Relaxed crystal structures

K3RuO4 (I-42m), relaxed in r2SCAN:
{"group": "I-42m", "cell": {"a": 6.201, "c": 7.939}, "sites": [["K", "2a", 0, 0, 0], ["K", "4d", 0, 0.5, 0.25], ["Ru", "2b", 0, 0, 0.5], ["O", "8i", 0.192, 0.192, 0.4119]]}

K2RuBr6 (P21/c), relaxed in r2SCAN:
{"group": "P2_1/n", "cell": {"a": 7.251, "b": 7.306, "c": 10.559, "beta": 90.5}, "sites": [["Ru", "2a", 0, 0, 0], ["K", "4e", -0.0151, 0.4564, 0.252], ["Br", "4e", 0.0461, -0.0049, 0.2349], ["Br", "4e", 0.2007, 0.2748, -0.0168], ["Br", "4e", 0.2764, -0.2033, -0.0252]]}

K2RuNbO6 (Imma), relaxed in r2SCAN:
{"group": "Imma", "cell": {"a": 7.442, "b": 7.35, "c": 10.486}, "sites": [["Ru", "4a", 0, 0, 0], ["Nb", "4d", 0.25, 0.25, 0.75], ["K", "4b", 0, 0, 0.5], ["K", "4c", 0.25, 0.25, 0.25], ["O", "4e", 0, 0.25, 0.0617], ["O", "4e", 0, 0.25, 0.6836], ["O", "16j", 0.1857, 0.0583, 0.8752]]}

K2RuNbO6 (Imma), relaxed in PBEsol:
{"group": "Imma", "cell": {"a": 7.423, "b": 7.298, "c": 10.467}, "sites": [["Ru", "4a", 0, 0, 0], ["Nb", "4d", 0.25, 0.25, 0.75], ["K", "4b", 0, 0, 0.5], ["K", "4c", 0.25, 0.25, 0.25], ["O", "4e", 0, 0.25, 0.0561], ["O", "4e", 0, 0.25, 0.6829], ["O", "16j", 0.1853, 0.0563, 0.874]]}

KRuO2F (I41/a), relaxed in r2SCAN:
{"group": "I4_1/a", "origin": 2, "cell": {"a": 7.468, "c": 10.238}, "sites": [["Ru", "8c", 0, 0, 0], ["K", "8d", 0, 0, 0.5], ["F", "8e", 0, 0.25, -0.0819], ["O", "16f", 0.1915, 0.065, 0.1154]]}

KRuO2F (I41/a), relaxed in r2SCANh:
{"group": "I4_1/a", "origin": 2, "cell": {"a": 7.44, "c": 10.241}, "sites": [["Ru", "8c", 0, 0, 0], ["K", "8d", 0, 0, 0.5], ["F", "8e", 0, 0.25, -0.0806], ["O", "16f", 0.1914, 0.0644, 0.1144]]}

KRuF4 (P21/c), relaxed in r2SCAN:
{"group": "P2_1/c", "cell": {"a": 6.328, "b": 5.431, "c": 5.043, "beta": 92.38}, "sites": [["Ru", "2a", 0, 0, 0], ["K", "2d", 0.5, 0, 0.5], ["F", "4e", -0.082, 0.3237, 0.1526], ["F", "4e", 0.2996, 0.0861, -0.0178]]}

K2PtRuO6 (Imma), relaxed in r2SCAN:
{"group": "Imma", "cell": {"a": 7.246, "b": 7.366, "c": 10.299}, "sites": [["Ru", "4a", 0, 0, 0], ["Pt", "4d", 0.25, 0.25, 0.75], ["K", "4b", 0, 0, 0.5], ["K", "4c", 0.25, 0.25, 0.25], ["O", "4e", 0, 0.25, 0.0581], ["O", "4e", 0, 0.25, 0.673], ["O", "16j", 0.1893, 0.0515, 0.8741]]}

K2PdRuO6 (Imma), relaxed in r2SCAN:
{"group": "Imma", "cell": {"a": 7.257, "b": 7.368, "c": 10.253}, "sites": [["Ru", "4a", 0, 0, 0], ["Pd", "4d", 0.25, 0.25, 0.75], ["K", "4b", 0, 0, 0.5], ["K", "4c", 0.25, 0.25, 0.25], ["O", "4e", 0, 0.25, 0.0591], ["O", "4e", 0, 0.25, 0.6715], ["O", "16j", 0.1864, 0.0507, 0.8751]]}

KRuO3 (P63/mmc), relaxed in r2SCANh:
{"group": "P6_3/mmc", "cell": {"a": 5.884, "c": 5.069}, "sites": [["Ru", "2a", 0, 0, 0], ["K", "2d", "1/3", "2/3", 0.75], ["O", "6h", 0.145, 0.29, 0.25]]}
